Relaxed structures from a DFT study of the 180° domain wall on (010) in polar orthorhombic (Pca21) Zr0.964Si0.036O2

They can include metastable forms and reference structures, such as a clean host or a free molecule. Learned potentials proposed many of the starting structures, and made any amorphous part.

The alloy with the wall at one place (O112Si2Zr54), relaxed in r2SCAN+rVV10:
168
Lattice="5.0704 5.2781 -0.0022 -5.0704 5.2781 0.0072 -0.0318 0.0169 35.3331" pbc="T T T"
O -1.161 1.373 0.249
O -3.696 6.55 0.22
O -1.166 6.649 0.217
O 1.369 6.542 0.258
Zr 0.153 2.805 1.207
Zr -2.39 5.109 1.158
Zr 0.106 8.093 1.197
Zr 2.665 5.094 1.283
O -0.542 4.605 2.131
O -0.5 9.947 2.117
O -3.156 3.41 2.197
O 2.041 3.289 2.467
O -0.672 1.989 2.833
O 1.876 6.022 2.88
O -2.928 6.077 2.902
O -0.721 7.33 2.917
Si -2.276 7.621 3.75
Zr 0.213 0.33 3.782
Zr 0.047 5.474 3.87
Zr 2.603 7.787 3.873
O -1.529 8.907 4.758
O 1.452 1.827 4.877
O -1.267 3.839 4.851
O -3.853 4.201 4.887
O 1.11 4.367 5.109
O -1.101 1.172 5.191
O -1.256 6.471 5.158
O 1.339 6.862 5.216
Zr -0.083 8.099 6.146
Zr 0.119 2.836 6.182
Zr -2.479 5.111 6.244
Zr 2.572 5.18 6.202
O 4.347 4.552 7.154
O 1.769 8.671 7.222
O 1.824 3.413 7.266
O -0.779 4.539 7.264
O -3.353 6.088 7.772
O -0.758 7.186 7.848
O -0.749 1.933 7.856
O 1.804 6.018 7.89
Zr -0.014 0.192 8.865
Zr 0.018 5.461 8.902
Zr -2.525 7.787 8.909
Zr 2.543 7.799 8.861
O -1.25 3.874 9.905
O -3.786 4.111 9.88
O 1.284 4.093 9.909
O -1.248 9.16 9.879
O 1.285 1.44 10.234
O -1.247 6.518 10.26
O 3.826 6.516 10.259
O 1.288 6.738 10.262
Zr 0.013 2.821 11.254
Zr -2.524 5.137 11.252
Zr 2.55 5.152 11.256
Zr 0.017 8.111 11.25
O 1.856 3.357 12.248
O 4.384 4.607 12.239
O -3.225 3.364 12.251
O -0.687 4.601 12.257
O -0.692 1.965 12.965
O -3.229 6.004 12.958
O 1.848 6.001 12.964
O -0.686 7.245 12.959
Zr 0.006 0.19 13.956
Zr 0.006 5.467 13.956
Zr -2.527 7.779 13.961
Zr 2.542 7.78 13.957
O -1.255 3.892 14.941
O -3.789 4.076 14.938
O 1.281 4.074 14.938
O -1.255 9.173 14.945
O 1.283 1.433 15.334
O -1.252 6.535 15.333
O 3.818 6.535 15.335
O 1.284 6.712 15.338
Zr 0.012 2.83 16.311
Zr -2.524 5.138 16.31
Zr 2.547 5.136 16.31
Zr 0.011 8.112 16.309
O -3.186 3.343 17.285
O 1.885 3.342 17.284
O -0.649 4.627 17.282
O 4.42 4.627 17.275
O -3.195 5.978 18.049
O 1.875 5.979 18.049
O -0.66 7.268 18.044
O -0.661 1.991 18.051
Zr -0.012 0.199 19.021
Zr -0.012 5.479 19.013
Zr -2.547 7.769 19.026
Zr 2.52 7.769 19.015
O 1.227 3.929 19.972
O -1.313 4.045 19.968
O 3.764 4.041 19.978
O 1.221 9.199 19.977
O 1.257 1.398 20.402
O -1.276 6.571 20.393
O 3.789 6.567 20.402
O 1.255 6.677 20.409
Zr -2.564 5.128 21.346
Zr 2.489 5.132 21.348
Zr -0.048 2.837 21.351
Zr -0.038 8.099 21.361
O 0.642 4.622 22.347
O -1.904 3.368 22.369
O 3.189 3.385 22.357
O -4.4 4.593 22.367
O -1.895 6.019 23.036
O 0.585 1.994 23.052
O 3.127 6.026 23.076
O 0.598 7.288 23.116
Zr 4.921 5.422 24
Zr -2.626 7.764 24.05
Zr -0.114 5.428 24.061
Zr 2.423 7.8 24.092
O 1.193 3.816 25.13
O -1.382 4.125 25.104
O 3.711 4.11 25.088
O -3.873 6.346 25.227
O 1.192 9.037 25.316
O 1.185 6.37 25.395
O -1.366 6.772 25.408
O -1.372 1.474 25.468
Zr -0.043 2.764 26.429
Zr -2.687 5.239 26.549
Zr 2.545 5.151 26.489
Zr -0.035 7.923 26.544
O 1.289 1.696 27.542
O -1.63 8.764 27.525
O -1.609 3.503 27.59
O 0.994 4.315 27.644
O -4.244 4.411 27.879
O -1.386 6.17 27.913
O 1.183 6.941 27.921
O 3.837 6.075 28.152
Zr -2.6 7.725 28.973
Si -0.065 10.515 29.032
Zr 0.038 5.34 29.089
Zr 2.626 7.742 29.159
O -4.033 6.117 29.977
O -1.004 9.529 30.039
O 1.366 3.652 30.235
O -1.217 4.146 30.182
O 1.458 8.818 30.391
O 1.177 6.316 30.459
O -1.45 6.771 30.452
O -1.397 1.534 30.679
Zr -2.651 5.126 31.455
Zr 2.606 5.135 31.49
Zr -0.026 8 31.497
Zr -0.076 2.858 31.564
O -4.413 4.604 32.476
O -1.788 8.67 32.458
O -1.788 3.469 32.575
O 0.785 4.577 32.554
O 0.813 1.889 33.102
O -1.758 6.033 33.149
O 3.255 6.004 33.231
O 0.755 7.236 33.201
Zr 0.026 0.177 34.201
Zr 0.063 5.465 34.201
Zr -2.466 7.755 34.162
Zr 2.577 7.763 34.219
O -3.698 4.024 35.137
O -1.149 3.908 35.162
O -1.162 9.171 35.155
O 1.406 4.009 35.257

The alloy with the wall at one place (O112Si2Zr54), relaxed in r2SCAN+rVV10:
168
Lattice="5.0704 5.2781 0.0004 -5.0704 5.2781 0.0021 -0.005 0.0086 35.251" pbc="T T T"
O -1.239 1.377 0.247
O -3.774 6.539 0.243
O 1.295 6.541 0.242
O -1.239 6.66 0.243
Zr 0.06 2.814 1.183
Zr -2.473 5.106 1.175
Zr 2.59 5.103 1.18
Zr 0.059 8.093 1.174
O -0.588 4.608 2.149
O -3.135 3.328 2.168
O 1.946 3.315 2.165
O -0.609 9.866 2.188
O -0.576 1.964 2.926
O -3.108 5.967 2.917
O 1.963 5.962 2.917
O -0.569 7.25 2.929
Zr 0.105 0.17 3.882
Zr 0.09 5.446 3.883
Zr -2.416 7.752 3.891
Zr 2.616 7.751 3.885
O -1.176 3.866 4.856
O -3.707 4.073 4.889
O 1.377 4.06 4.859
O -1.146 9.125 4.987
O 1.351 6.702 5.249
O -1.175 6.468 5.258
O 3.902 6.484 5.27
O -3.698 6.704 5.251
Zr 0.092 2.8 6.197
Zr -2.474 5.117 6.255
Zr 2.632 5.105 6.253
Zr 0.1 8.054 6.314
O -3.133 3.288 7.206
O 1.877 3.349 7.213
O -0.717 4.482 7.271
O -0.613 9.872 7.525
O 1.754 5.98 7.83
O -0.511 1.821 7.917
O -0.797 7.142 7.874
O -3.388 5.896 7.958
Si 0.143 0.259 8.745
Zr 2.694 7.611 8.824
Zr 0.003 5.42 8.909
Zr -2.56 7.732 8.931
O -4.136 4.328 9.801
O -1.378 3.74 9.934
O 1.215 4.106 9.892
O 3.95 6.102 9.919
O 1.386 6.762 10.23
O -1.477 8.846 10.158
O 1.279 1.507 10.297
O -1.235 6.359 10.257
Zr -2.668 5.134 11.199
Zr 2.604 5.096 11.223
Zr -0.005 8.047 11.247
Zr 0.01 2.85 11.289
O -0.77 4.591 12.243
O 1.795 8.655 12.175
O 1.732 3.405 12.301
O 4.325 4.544 12.313
O -0.835 1.882 12.85
O 1.76 5.997 12.923
O -3.315 6.007 12.952
O -0.761 7.239 12.975
Zr -0.062 5.445 13.919
Zr 2.446 7.739 13.911
Zr -0.09 0.182 13.969
Zr -2.604 7.754 13.952
O 1.171 3.901 14.929
O -1.366 4.005 14.877
O 1.156 9.187 14.865
O 3.673 4.027 15.024
O 1.198 1.391 15.319
O -1.333 6.549 15.336
O 3.73 6.582 15.301
O 1.21 6.673 15.315
Zr -2.638 5.109 16.228
Zr -0.075 2.838 16.284
Zr -0.102 8.096 16.273
Zr 2.427 5.132 16.355
O 0.539 4.68 17.218
O 0.59 9.885 17.207
O -1.876 3.432 17.29
O 3.073 3.314 17.542
O 3.249 6.046 17.946
O 0.703 7.269 17.905
O 0.759 2.063 18.017
O -2.123 6.093 17.982
Si -2.746 7.657 18.794
Zr -0.209 5.618 18.861
Zr -0.013 0.203 18.952
Zr 2.489 7.791 18.954
O 1.565 3.615 19.841
O 1.289 9.111 19.937
O -1.192 4.204 19.976
O -1.449 7.116 19.954
O 3.987 4.374 20.193
O -1.337 1.587 20.299
O -3.839 6.439 20.308
O 1.108 6.446 20.27
Zr 0.101 2.809 21.228
Zr -2.58 5.102 21.33
Zr 2.512 5.176 21.28
Zr -0.105 8.114 21.264
O 0.743 4.542 22.249
O -1.751 3.384 22.312
O 3.262 3.406 22.35
O -4.271 4.518 22.365
O -1.709 6.08 22.861
O 0.762 7.199 22.939
O 0.761 1.908 22.951
O 3.279 6.008 22.979
Zr 0.027 5.461 23.945
Zr 2.538 7.791 23.943
Zr -0.006 0.177 23.986
Zr -2.534 7.781 23.986
O 1.263 3.876 24.961
O -1.27 4.102 24.968
O 3.8 4.085 24.997
O 1.265 9.143 24.997
O 1.253 6.506 25.348
O -1.275 6.711 25.321
O -1.279 1.453 25.351
O -3.813 6.51 25.355
Zr -0.005 2.825 26.332
Zr -2.534 5.129 26.335
Zr 2.532 5.144 26.338
Zr -0.002 8.089 26.336
O -1.832 3.357 27.341
O -4.371 4.591 27.347
O 0.698 4.598 27.338
O -1.843 8.629 27.339
O 0.694 1.96 28.049
O -1.832 5.996 28.047
O 3.231 5.992 28.056
O 0.701 7.236 28.053
Zr 0.003 0.182 29.038
Zr 0.003 5.461 29.039
Zr -2.535 7.771 29.038
Zr 2.538 7.772 29.041
O 1.265 3.887 30.027
O -1.27 4.067 30.027
O 3.801 4.066 30.027
O 1.266 9.164 30.03
O -1.277 1.426 30.427
O -3.812 6.527 30.426
O 1.259 6.528 30.426
O -1.276 6.703 30.424
Zr -0.003 2.825 31.392
Zr -2.539 5.129 31.393
Zr 2.533 5.129 31.392
Zr -0.004 8.102 31.393
O -1.879 3.334 32.371
O 3.192 3.335 32.372
O -4.414 4.619 32.371
O 0.657 4.62 32.37
O 0.664 1.985 33.138
O -1.872 5.969 33.141
O 3.199 5.969 33.141
O 0.663 7.263 33.14
Zr 0.018 0.195 34.099
Zr 0.018 5.471 34.099
Zr -2.518 7.762 34.102
Zr 2.555 7.758 34.1
O -1.216 3.909 35.052
O -3.752 4.025 35.058
O 1.319 4.025 35.054
O -1.213 9.192 35.061

The alloy with the wall at one place (O112Si2Zr54), relaxed in r2SCAN+rVV10:
168
Lattice="5.0704 5.2781 0 -5.0704 5.2781 0 -0.0108 0.017 35.251" pbc="T T T"
O -3.809 6.497 0.244
O 1.261 6.494 0.247
O -1.275 6.617 0.247
O -1.274 1.337 0.251
Zr 0.023 2.769 1.183
Zr -2.512 5.061 1.176
Zr 2.557 5.054 1.176
Zr 0.022 8.046 1.177
O 1.914 8.542 2.148
O 1.911 3.264 2.165
O -0.626 4.559 2.151
O -0.633 9.827 2.17
O -0.618 1.913 2.931
O -3.154 5.907 2.925
O 1.927 5.893 2.931
O -0.606 7.203 2.933
Zr 0.039 0.125 3.883
Zr 0.04 5.392 3.886
Zr -2.484 7.694 3.895
Zr 2.561 7.686 3.872
O -1.232 3.806 4.845
O -3.763 3.986 4.833
O 1.295 3.98 4.872
O -1.221 9.1 4.93
O -1.229 6.43 5.253
O 3.842 6.458 5.291
O -3.763 6.625 5.267
O 1.302 6.622 5.267
Zr 0.01 2.739 6.225
Zr -2.514 5.023 6.202
Zr 2.568 5.068 6.254
Zr 0.054 8.04 6.269
O 1.877 3.257 7.168
O -0.671 4.453 7.216
O 1.938 8.51 7.152
O -0.52 9.85 7.31
O -3.426 5.785 7.941
O 1.809 5.928 7.921
O -0.832 7.116 7.881
O -0.615 1.713 8.076
Si 0.036 0.214 8.687
Zr -0.052 5.466 8.916
Zr -2.72 7.582 8.869
Zr 2.524 7.677 8.969
O 4.055 4.551 9.763
O 1.345 3.817 9.876
O -1.265 4.121 9.874
O 1.339 9.061 9.917
O 0.954 1.163 10.086
O 1.121 6.579 10.237
O -1.438 6.689 10.283
O -1.527 1.62 10.563
Zr -0.048 2.857 11.23
Zr -2.636 5.134 11.239
Zr 2.548 5.225 11.214
Zr -0.041 8.181 11.196
O 3.22 3.439 12.155
O 0.693 4.642 12.215
O -1.819 3.504 12.318
O -4.408 4.622 12.261
O 0.69 1.964 12.888
O -1.891 6.075 12.929
O 0.661 7.293 12.885
O 3.161 6.011 13.011
Zr -0.08 0.23 13.947
Zr -0.059 5.5 13.878
Zr -2.59 7.833 13.888
Zr 2.478 7.826 13.929
O 1.202 3.897 14.917
O -1.322 4.144 14.933
O 1.187 9.192 14.916
O 3.715 4.147 15.019
O 1.2 1.288 15.269
O -1.324 1.536 15.306
O 1.199 6.55 15.263
O -1.344 6.806 15.282
Zr -2.598 5.194 16.237
Zr -0.022 2.875 16.302
Zr 2.455 5.22 16.336
Zr -0.075 8.148 16.295
O -1.767 3.517 17.339
O -4.369 4.623 17.267
O 0.651 4.684 17.253
O 3.186 3.407 17.562
O 3.361 6.12 17.899
O -1.97 6.178 17.925
O 0.808 7.259 17.858
O 0.9 2.066 17.997
Si -2.643 7.74 18.767
Zr -0.155 5.622 18.859
Zr 2.536 7.835 18.938
Zr 0.028 0.234 18.971
O 1.61 3.629 19.841
O -1.419 7.155 19.941
O -1.151 4.243 20
O 1.323 9.114 19.954
O 4.027 4.406 20.215
O -1.311 1.621 20.288
O 1.137 6.459 20.268
O -3.838 6.427 20.369
Zr 0.135 2.815 21.242
Zr -2.561 5.102 21.346
Zr 2.536 5.193 21.286
Zr -0.077 8.123 21.275
O -1.715 3.385 22.33
O 0.78 4.543 22.26
O -4.239 4.502 22.396
O -1.784 8.688 22.359
O -1.681 6.088 22.865
O 0.788 7.187 22.941
O 0.778 1.909 22.971
O 3.309 6.014 22.981
Zr 2.553 7.789 23.948
Zr 0.008 0.173 23.999
Zr 0.04 5.454 23.952
Zr -2.519 7.781 23.988
O 1.273 3.868 24.971
O -1.259 4.096 24.979
O 3.811 4.079 25.007
O 1.275 9.131 25.012
O -1.267 6.702 25.328
O -1.273 1.444 25.361
O -3.803 6.502 25.366
O 1.261 6.496 25.355
Zr 0.002 2.814 26.34
Zr -2.529 5.115 26.341
Zr 2.535 5.132 26.343
Zr 0.003 8.077 26.345
O 0.7 4.583 27.347
O -1.845 8.612 27.345
O -1.831 3.34 27.351
O -4.37 4.576 27.358
O 0.686 1.942 28.059
O -1.837 5.978 28.056
O 3.226 5.974 28.064
O 0.695 7.216 28.062
Zr -0.007 0.159 29.045
Zr -0.007 5.438 29.046
Zr -2.543 7.75 29.04
Zr 2.53 7.751 29.044
O 1.252 3.862 30.033
O -1.281 4.042 30.034
O 3.789 4.04 30.033
O 1.254 9.138 30.036
O -1.291 1.399 30.435
O -3.824 6.502 30.431
O 1.246 6.503 30.434
O -1.29 6.676 30.431
Zr -0.019 2.796 31.396
Zr -2.556 5.099 31.394
Zr 2.516 5.098 31.393
Zr -0.02 8.073 31.397
O -1.903 3.3 32.375
O 0.635 4.589 32.376
O -1.903 8.578 32.374
O 0.633 9.867 32.375
O 0.634 1.95 33.144
O -1.9 5.933 33.145
O 3.17 5.932 33.146
O 0.632 7.229 33.147
Zr -0.013 0.156 34.102
Zr -0.013 5.431 34.102
Zr -2.548 7.721 34.098
Zr 2.523 7.721 34.1
O -1.255 3.878 35.054
O -3.793 3.992 35.057
O 1.278 3.988 35.059
O -1.255 9.158 35.058

The alloy with the wall at one place (O112Si2Zr54), relaxed in r2SCAN+rVV10:
168
Lattice="5.0704 5.2781 0 -5.0704 5.2781 0 -0.0108 0.017 35.251" pbc="T T T"
O -1.166 1.374 0.24
O -3.704 6.534 0.237
O 1.365 6.536 0.238
O -1.167 6.657 0.236
Zr 0.135 2.814 1.172
Zr -2.399 5.106 1.168
Zr 2.663 5.103 1.174
Zr 0.134 8.093 1.163
O -0.512 4.612 2.141
O -3.061 3.333 2.161
O 2.02 3.319 2.158
O -0.532 9.871 2.18
O -0.496 1.973 2.918
O -3.028 5.975 2.91
O 2.044 5.971 2.907
O -0.491 7.258 2.919
Zr -2.37 2.486 3.875
Zr -4.884 5.458 3.87
Zr 0.17 5.457 3.87
Zr -2.334 7.764 3.879
O -1.094 3.884 4.85
O -3.624 4.091 4.881
O 1.461 4.078 4.851
O -1.065 9.139 4.976
O -1.09 6.482 5.248
O -3.614 6.723 5.242
O 1.436 6.719 5.237
O -1.083 1.221 5.257
Zr 0.178 2.824 6.182
Zr 2.715 5.128 6.243
Zr -2.394 5.142 6.252
Zr 0.188 8.072 6.296
O -3.058 3.323 7.2
O 1.948 3.389 7.218
O -0.643 4.502 7.273
O -0.532 9.889 7.51
O 1.847 6.023 7.814
O -0.427 1.843 7.889
O -0.717 7.17 7.856
O -3.307 5.936 7.954
Si 0.223 0.278 8.719
Zr -2.264 2.382 8.809
Zr 0.108 5.457 8.89
Zr -2.46 7.773 8.926
O -4.041 4.385 9.794
O -1.276 3.774 9.947
O 1.318 4.176 9.91
O 4.055 6.131 9.888
O -1.119 6.39 10.24
O 1.503 6.83 10.215
O -1.39 8.881 10.167
O 1.402 1.585 10.322
Zr -2.567 5.197 11.195
Zr 2.718 5.17 11.224
Zr 0.104 8.095 11.235
Zr 0.128 2.92 11.301
O -3.21 3.467 12.201
O -0.717 4.629 12.29
O -0.643 9.882 12.299
O 1.8 3.518 12.364
O -0.755 1.924 12.809
O -3.217 6.108 12.924
O 1.85 6.099 12.89
O -0.677 7.27 12.929
Zr 0.069 0.241 13.929
Zr 0.095 5.504 13.912
Zr 2.593 7.843 13.902
Zr -2.442 7.831 13.95
O -1.184 3.924 14.934
O -3.707 4.16 14.898
O -1.169 9.213 14.922
O 1.371 4.159 15.021
O -1.178 1.321 15.271
O 1.363 1.506 15.337
O -1.167 6.574 15.308
O 1.366 6.82 15.282
Zr 0.092 2.889 16.31
Zr -2.461 5.209 16.282
Zr 2.658 5.199 16.332
Zr 0.091 8.191 16.27
O -0.61 4.692 17.234
O -0.529 10.001 17.212
O -3.15 3.501 17.28
O 2.074 3.386 17.375
O 1.751 6.128 17.925
O -0.674 2.011 17.964
O -0.833 7.443 17.998
O -3.086 6.242 18.131
Si -2.436 7.74 18.739
Zr -0.117 5.646 18.93
Zr 0.064 0.275 19.027
Zr 2.555 7.765 18.976
O 1.6 3.399 19.825
O -1.116 4.129 19.932
O 1.348 9.114 19.937
O 3.954 4.169 19.979
O -1.5 6.783 20.151
O 1.18 6.547 20.334
O 3.736 6.651 20.294
O -3.982 6.33 20.622
Zr 0.096 2.726 21.28
Zr -2.498 5.097 21.294
Zr 2.578 5.052 21.258
Zr -0.013 8.1 21.293
O 0.755 4.528 22.185
O -1.768 3.3 22.265
O -1.786 8.61 22.313
O -4.271 4.451 22.385
O 3.29 5.931 22.961
O -1.752 5.975 22.96
O 0.739 7.162 22.988
O 0.725 1.94 23.074
Zr 2.577 7.73 23.944
Zr 0.05 0.137 23.996
Zr 0.067 5.408 23.952
Zr -2.482 7.722 24.007
O 1.322 3.849 24.962
O -1.216 4.03 24.957
O 1.327 9.103 25.001
O -1.216 9.302 24.984
O -1.233 1.393 25.352
O -3.749 6.473 25.386
O 1.308 6.465 25.351
O -1.212 6.651 25.351
Zr 0.051 2.78 26.325
Zr -2.47 5.079 26.338
Zr 2.588 5.1 26.337
Zr 0.059 8.049 26.336
O -1.777 3.311 27.337
O -4.319 4.555 27.346
O 0.744 4.561 27.331
O -1.79 8.588 27.332
O 0.741 1.933 28.057
O -1.787 5.953 28.059
O 3.281 5.952 28.06
O 0.756 7.203 28.056
Zr 0.064 0.153 29.035
Zr 0.063 5.429 29.036
Zr -2.476 7.738 29.036
Zr 2.599 7.738 29.043
O 1.33 3.863 30.024
O -1.207 4.037 30.024
O 1.331 9.139 30.027
O -1.208 9.315 30.023
O -1.214 1.398 30.428
O -3.749 6.503 30.425
O 1.321 6.503 30.425
O -1.213 6.676 30.424
Zr 0.061 2.803 31.386
Zr -2.473 5.107 31.39
Zr 2.598 5.107 31.389
Zr 0.06 8.081 31.386
O -1.812 3.317 32.367
O -4.351 4.602 32.366
O 0.72 4.602 32.365
O -1.812 8.595 32.368
O 0.732 1.973 33.136
O -1.808 5.954 33.138
O 3.264 5.953 33.138
O 0.731 7.25 33.136
Zr 0.088 0.186 34.091
Zr 0.088 5.462 34.091
Zr 2.624 7.748 34.096
Zr -2.448 7.751 34.096
O -1.152 3.912 35.047
O -3.685 4.029 35.049
O 1.386 4.028 35.046
O -1.148 9.195 35.054

The alloy with the wall at one place (O112Si2Zr54), relaxed in r2SCAN+rVV10:
168
Lattice="5.0704 5.2781 0 -5.0704 5.2781 0 -0.0108 0.017 35.251" pbc="T T T"
O -1.155 1.379 0.241
O -3.69 6.542 0.237
O 1.379 6.543 0.237
O -1.154 6.662 0.238
Zr 0.146 2.819 1.18
Zr -2.385 5.108 1.173
Zr 2.676 5.105 1.176
Zr 0.147 8.096 1.171
O -0.495 4.615 2.14
O -3.044 3.329 2.152
O 2.034 3.32 2.158
O -0.52 9.869 2.176
O -0.485 1.965 2.909
O -3.014 5.973 2.905
O 2.056 5.967 2.903
O -0.475 7.253 2.919
Zr -2.36 2.48 3.875
Zr 0.194 5.45 3.882
Zr -4.868 5.453 3.868
Zr -2.316 7.764 3.883
O -1.067 3.864 4.842
O -3.609 4.08 4.864
O 1.485 4.075 4.867
O -1.047 9.128 4.978
O -1.07 1.21 5.244
O -1.074 6.47 5.248
O -3.602 6.723 5.223
O 1.451 6.716 5.23
Zr 0.185 2.801 6.183
Zr -2.381 5.123 6.236
Zr 2.753 5.124 6.261
Zr 0.2 8.065 6.312
O -3.051 3.294 7.184
O 1.937 3.385 7.241
O -0.656 4.455 7.29
O -0.525 9.868 7.527
O 1.812 5.99 7.799
O -0.459 1.808 7.869
O -3.294 5.897 7.877
O -0.711 7.14 7.863
Si 0.247 0.33 8.758
Zr 2.787 7.628 8.8
Zr 0.116 5.394 8.892
Zr -2.427 7.756 8.89
O -4.078 4.336 9.807
O 3.93 5.995 9.83
O 1.186 1.523 9.999
O -1.312 3.638 10.034
O 1.264 4.175 10.031
O -1.208 6.261 10.203
O 1.42 6.855 10.16
O -1.489 8.757 10.333
Zr -2.667 5.126 11.15
Zr 2.67 5.227 11.29
Zr 0.034 7.923 11.318
Zr 0.124 2.759 11.364
O 1.449 8.944 12.4
O -1.152 1.638 12.464
O -1.139 4.326 12.512
O -3.639 6.363 12.486
O 1.395 3.737 12.615
O 3.971 4.307 12.611
O 1.479 6.284 12.688
O -0.986 6.965 12.803
Zr -2.434 2.642 13.82
Zr -4.936 5.411 13.819
Zr -2.365 7.992 13.844
Zr 0.08 5.34 13.856
O 1.347 1.707 14.953
O -3.655 4.284 14.962
O 3.906 6.393 15.047
O -1.132 3.706 15.063
O -1.164 9.025 15.108
O 1.344 4.327 15.247
O 1.412 6.989 15.183
O -1.093 6.405 15.303
Zr -2.395 5.2 16.306
Zr 0.255 2.75 16.392
Zr 2.691 5.377 16.379
Zr 0.055 7.997 16.416
O -3.776 6.306 17.328
O 4.208 4.458 17.416
O -3.501 3.693 17.527
O -0.902 4.407 17.519
O -1.143 1.734 17.638
O 1.346 6.356 17.688
O 1.757 3.582 17.769
O -1.265 7.13 17.987
Zr -4.887 5.478 18.776
Zr -2.449 2.645 18.892
Si -2.389 8.014 18.875
Zr 0.037 5.471 19.011
O 1.61 1.827 19.809
O -1.418 8.954 19.889
O -1.195 3.777 20.044
O -3.785 4.31 20.074
O -0.961 1.167 20.245
O 1.488 6.913 20.247
O 1.2 4.414 20.253
O -1.002 6.397 20.52
Zr 0.244 2.806 21.289
Zr 2.707 5.229 21.328
Zr 0.067 8.082 21.321
Zr -2.336 5.081 21.398
O -3.168 3.339 22.343
O 2.001 3.344 22.316
O -0.608 9.829 22.283
O -0.626 4.469 22.427
O -3.216 6.055 22.929
O -0.641 1.9 22.966
O 1.914 5.983 23.031
O -0.584 7.217 23.071
Zr 0.072 0.189 23.997
Zr 0.094 5.454 24.049
Zr -2.436 7.772 24.024
Zr 2.629 7.767 24.011
O -3.736 3.93 24.971
O 1.338 3.914 24.985
O -1.203 4.016 25.01
O -1.203 9.305 24.969
O -1.164 1.269 25.396
O -1.176 6.543 25.423
O -3.708 6.658 25.371
O 1.374 6.675 25.414
Zr 0.073 8.107 26.349
Zr 0.069 2.818 26.354
Zr -2.473 5.111 26.361
Zr 2.608 5.118 26.358
O -1.818 3.321 27.335
O -4.359 4.616 27.325
O 0.718 4.617 27.324
O -1.818 8.601 27.319
O 0.717 1.973 28.09
O -1.831 5.96 28.104
O 3.248 5.965 28.096
O 0.705 7.258 28.095
Zr 0.061 0.185 29.063
Zr 0.058 5.462 29.056
Zr -2.473 7.76 29.058
Zr 2.592 7.76 29.063
O 1.329 3.893 30.023
O -1.207 4.052 30.027
O 3.863 4.052 30.024
O 1.328 9.174 30.025
O -1.207 1.413 30.44
O -3.743 6.535 30.44
O 1.326 6.531 30.44
O -1.208 6.694 30.442
Zr 0.065 2.825 31.399
Zr -2.469 5.125 31.402
Zr 2.6 5.124 31.4
Zr 0.065 8.102 31.401
O -1.816 3.329 32.366
O -4.351 4.622 32.366
O 0.72 4.621 32.366
O -1.814 8.609 32.368
O 0.734 1.989 33.142
O -1.803 5.965 33.144
O 3.268 5.965 33.142
O 0.733 7.266 33.142
Zr 0.098 0.198 34.104
Zr 0.097 5.473 34.103
Zr -2.439 7.76 34.105
Zr 2.633 7.758 34.105
O -1.138 3.917 35.044
O -3.674 4.038 35.048
O 1.399 4.038 35.046
O -1.135 9.199 35.051
